Relaxed structures from a DFT study of PH3 adsorbed on amorphous HfO2 with 6.7 OH per nm²

They can include metastable forms and reference structures, such as a clean host or a free molecule. Learned potentials proposed many of the starting structures, and made any amorphous part.

A slab (H17Hf28O63P), relaxed in r2SCAN+rVV10 with the first 49 atoms held:
109
Lattice="11.0452 0 0 -0.3012 10.8186 0 0 0 30" pbc="T T F"
H 3.936 6.808 5
O 4.146 7.473 5.655
H 0.503 1.544 6.021
H 2.618 3.776 6.006
O 1.034 0.885 6.479
O 1.971 3.436 6.627
H 6.892 8.544 6.691
O 1.544 9.102 6.869
O 9.528 8.735 7.066
Hf 3.057 7.979 7.209
H 4.377 10.627 7.22
O 2.018 6.307 7.3
O 4.565 9.685 7.311
O 6.901 8.257 7.61
Hf -0.088 9.996 7.559
O 10.165 4.413 7.75
Hf 2.333 1.742 7.914
O 4.261 1.958 7.916
Hf 1.026 4.792 7.981
H 6.879 6.044 7.958
O 9.872 0.572 8.287
O 6.962 5.309 8.578
O 7.571 2.533 8.751
Hf 8.725 8.243 8.782
O 1.72 0.124 8.932
Hf 5.617 9.168 9.042
O 1.548 3.061 9.13
Hf 8.717 4.309 9.109
O 3.958 7.954 9.117
Hf 5.618 2.347 9.356
O 9.403 6.454 9.389
O 10.53 9.066 9.431
O 5.564 0.263 9.567
Hf 8.797 1.012 9.78
O 7.66 9.826 9.836
O 0.983 5.385 9.872
O 5.046 4.194 9.951
O 6.887 7.56 9.973
O 9.74 2.813 10.215
Hf 6.206 5.764 10.69
O 1.466 8.172 10.661
Hf 0.733 10.249 10.7
Hf -0.152 6.857 10.828
Hf 0.517 3.438 10.92
O 7.726 4.499 10.956
O 4.279 2.079 11.061
O 6.846 1.814 11.203
Hf 3.387 7.977 11.179
O 5.192 9.052 11.168
O 9.969 0.16 11.248
O 0.987 1.481 11.34
O 4.174 6.113 11.329
O 2.794 10.168 11.546
Hf 5.173 0.301 11.639
O 10.295 5.037 11.593
Hf 4.027 4.001 11.769
O 9.402 8.091 11.794
Hf 7.378 8.71 11.758
O 2.086 3.879 12.161
O 6.735 6.889 12.473
O 6.688 10.463 12.526
Hf 7.478 3.123 12.604
O 5.776 4.253 12.606
O 0.449 9.898 12.724
O 0.39 6.867 12.919
Hf 10.786 1.058 12.977
O 8.855 1.716 13.228
O -0.078 3.151 13.229
O 3.016 8.106 13.245
O 4.405 0.162 13.517
Hf 10.224 5.149 13.578
Hf 10.153 8.586 13.749
O 8.286 4.681 13.817
Hf 2.241 10.076 13.75
H 5.808 4.853 13.928
O 7.946 8.761 13.854
O 3.202 5.206 14.015
O 1.561 1.226 14.073
O 6.546 1.876 14.09
Hf 7.931 0.148 14.202
Hf 1.859 3.319 14.154
O 3.9 2.866 14.279
Hf 7.417 6.694 14.378
Hf 1.926 6.8 14.377
O 9.647 10.51 14.378
O 9.456 6.828 14.622
O 0.743 5.041 14.822
O 5.892 5.287 14.853
O 0.988 8.613 14.862
Hf 4.914 1.313 15.071
O 6.146 10.635 15.663
O 3.092 10.672 15.701
Hf 4.183 4.663 15.789
O 6.61 7.64 15.949
H 6.039 9.696 15.909
H 10.104 2.578 16.219
O 2.344 3.578 16.246
O 2.955 6.442 16.174
P 8.818 2.002 16.362
H 8.098 3.217 16.411
H 2.478 10.723 16.438
H 6.025 7.131 16.529
O 5.035 2.782 16.613
H 1.678 4.173 16.611
H 3.159 6.9 16.993
O 4.9 5.498 17.496
H 5.142 2.751 17.565
H 8.906 1.798 17.761
H 5.668 5.155 17.956

A slab (H17Hf28O63P), relaxed in r2SCAN+rVV10 with the first 49 atoms held:
109
Lattice="11.0452 0 0 -0.3012 10.8186 0 0 0 30" pbc="T T F"
H 3.936 6.808 5
O 4.146 7.473 5.655
H 0.503 1.544 6.021
H 2.618 3.776 6.006
O 1.034 0.885 6.479
O 1.971 3.436 6.627
H 6.892 8.544 6.691
O 1.544 9.102 6.869
O 9.528 8.735 7.066
Hf 3.057 7.979 7.209
H 4.377 10.627 7.22
O 2.018 6.307 7.3
O 4.565 9.685 7.311
O 6.901 8.257 7.61
Hf -0.088 9.996 7.559
O 10.165 4.413 7.75
Hf 2.333 1.742 7.914
O 4.261 1.958 7.916
Hf 1.026 4.792 7.981
H 6.879 6.044 7.958
O 9.872 0.572 8.287
O 6.962 5.309 8.578
O 7.571 2.533 8.751
Hf 8.725 8.243 8.782
O 1.72 0.124 8.932
Hf 5.617 9.168 9.042
O 1.548 3.061 9.13
Hf 8.717 4.309 9.109
O 3.958 7.954 9.117
Hf 5.618 2.347 9.356
O 9.403 6.454 9.389
O 10.53 9.066 9.431
O 5.564 0.263 9.567
Hf 8.797 1.012 9.78
O 7.66 9.826 9.836
O 0.983 5.385 9.872
O 5.046 4.194 9.951
O 6.887 7.56 9.973
O 9.74 2.813 10.215
Hf 6.206 5.764 10.69
O 1.466 8.172 10.661
Hf 0.733 10.249 10.7
Hf -0.152 6.857 10.828
Hf 0.517 3.438 10.92
O 7.726 4.499 10.956
O 4.279 2.079 11.061
O 6.846 1.814 11.203
Hf 3.387 7.977 11.179
O 5.192 9.052 11.168
O 9.96 0.167 11.261
O 0.985 1.482 11.341
O 4.175 6.114 11.333
O 2.794 10.182 11.549
Hf 5.154 0.298 11.634
O 10.296 5.04 11.597
Hf 7.385 8.696 11.744
Hf 4.032 3.991 11.787
O 9.41 8.094 11.795
O 2.083 3.906 12.155
O 6.74 6.889 12.467
O 6.694 10.46 12.485
Hf 7.49 3.132 12.597
O 5.793 4.264 12.599
O 0.451 9.908 12.729
O 0.394 6.872 12.921
Hf 10.789 1.063 12.989
O -0.071 3.155 13.222
O 3.015 8.117 13.243
O 8.862 1.729 13.266
O 4.445 0.13 13.531
Hf 10.236 5.155 13.582
O 8.294 4.694 13.813
Hf 10.161 8.601 13.756
O 7.942 8.767 13.839
Hf 2.252 10.09 13.761
H 5.813 4.876 13.903
O 3.214 5.228 14.022
Hf 7.907 0.132 14.14
O 1.564 1.229 14.073
O 6.563 1.878 14.075
Hf 1.866 3.327 14.142
O 3.895 2.853 14.161
Hf 7.433 6.704 14.381
Hf 1.929 6.81 14.376
O 9.625 10.525 14.396
O 9.474 6.84 14.625
O 0.759 5.038 14.825
O 5.896 5.319 14.827
O 0.995 8.631 14.861
Hf 4.912 1.372 15.053
O 3.11 10.728 15.705
O 6.242 10.753 15.713
H 9.209 2.759 15.82
Hf 4.207 4.728 15.796
O 6.686 7.617 15.986
H 6.133 9.843 16.04
O 2.434 3.539 16.215
O 2.948 6.484 16.175
H 2.504 10.805 16.447
O 5.141 2.889 16.536
H 6.111 7.111 16.583
H 1.76 4.054 16.674
H 9.164 4.67 16.656
H 6.035 3.015 16.89
P 8.542 3.417 16.884
H 3.144 6.945 16.993
O 4.926 5.609 17.469
H 9.473 3.013 17.875
H 5.548 5.154 18.041

A slab (H17Hf28O63P), relaxed in r2SCAN+rVV10 with the first 49 atoms held:
109
Lattice="11.0452 0 0 -0.3012 10.8186 0 0 0 30" pbc="T T F"
H 3.936 6.808 5
O 4.146 7.473 5.655
H 0.503 1.544 6.021
H 2.618 3.776 6.006
O 1.034 0.885 6.479
O 1.971 3.436 6.627
H 6.892 8.544 6.691
O 1.544 9.102 6.869
O 9.528 8.735 7.066
Hf 3.057 7.979 7.209
H 4.377 10.627 7.22
O 2.018 6.307 7.3
O 4.565 9.685 7.311
O 6.901 8.257 7.61
Hf -0.088 9.996 7.559
O 10.165 4.413 7.75
Hf 2.333 1.742 7.914
O 4.261 1.958 7.916
Hf 1.026 4.792 7.981
H 6.879 6.044 7.958
O 9.872 0.572 8.287
O 6.962 5.309 8.578
O 7.571 2.533 8.751
Hf 8.725 8.243 8.782
O 1.72 0.124 8.932
Hf 5.617 9.168 9.042
O 1.548 3.061 9.13
Hf 8.717 4.309 9.109
O 3.958 7.954 9.117
Hf 5.618 2.347 9.356
O 9.403 6.454 9.389
O 10.53 9.066 9.431
O 5.564 0.263 9.567
Hf 8.797 1.012 9.78
O 7.66 9.826 9.836
O 0.983 5.385 9.872
O 5.046 4.194 9.951
O 6.887 7.56 9.973
O 9.74 2.813 10.215
Hf 6.206 5.764 10.69
O 1.466 8.172 10.661
Hf 0.733 10.249 10.7
Hf -0.152 6.857 10.828
Hf 0.517 3.438 10.92
O 7.726 4.499 10.956
O 4.279 2.079 11.061
O 6.846 1.814 11.203
Hf 3.387 7.977 11.179
O 5.192 9.052 11.168
O 9.97 0.16 11.248
O 0.987 1.481 11.34
O 4.174 6.113 11.329
O 2.794 10.169 11.546
Hf 5.173 0.301 11.639
O 10.295 5.037 11.593
Hf 4.027 4.001 11.769
O 9.402 8.091 11.794
Hf 7.378 8.71 11.758
O 2.086 3.879 12.161
O 6.735 6.889 12.473
O 6.688 10.463 12.526
Hf 7.478 3.124 12.604
O 5.776 4.254 12.606
O 0.449 9.898 12.724
O 0.39 6.867 12.919
Hf 10.786 1.058 12.977
O 8.855 1.716 13.225
O -0.077 3.151 13.229
O 3.015 8.106 13.245
O 4.405 0.162 13.517
Hf 10.224 5.15 13.578
Hf 10.153 8.587 13.749
O 8.286 4.68 13.818
Hf 2.241 10.077 13.75
H 5.808 4.853 13.929
O 7.946 8.762 13.854
O 3.202 5.207 14.015
O 1.562 1.227 14.072
O 6.546 1.877 14.089
Hf 7.931 0.149 14.202
Hf 1.859 3.32 14.154
O 3.9 2.866 14.278
Hf 7.417 6.694 14.379
Hf 1.925 6.801 14.377
O 9.647 10.511 14.378
O 9.456 6.829 14.622
O 0.743 5.041 14.822
O 5.892 5.287 14.854
O 0.988 8.613 14.862
Hf 4.914 1.314 15.071
O 6.148 10.638 15.665
O 3.092 10.674 15.701
Hf 4.182 4.664 15.789
O 6.61 7.641 15.949
H 6.041 9.699 15.91
H 10.078 2.633 16.181
O 2.344 3.578 16.245
O 2.955 6.443 16.174
P 8.818 2.012 16.359
H 8.061 3.202 16.442
H 2.477 10.727 16.437
H 6.024 7.132 16.529
O 5.033 2.782 16.614
H 1.677 4.173 16.611
H 3.158 6.899 16.993
O 4.897 5.499 17.497
H 5.135 2.751 17.566
H 8.957 1.8 17.752
H 5.664 5.157 17.961
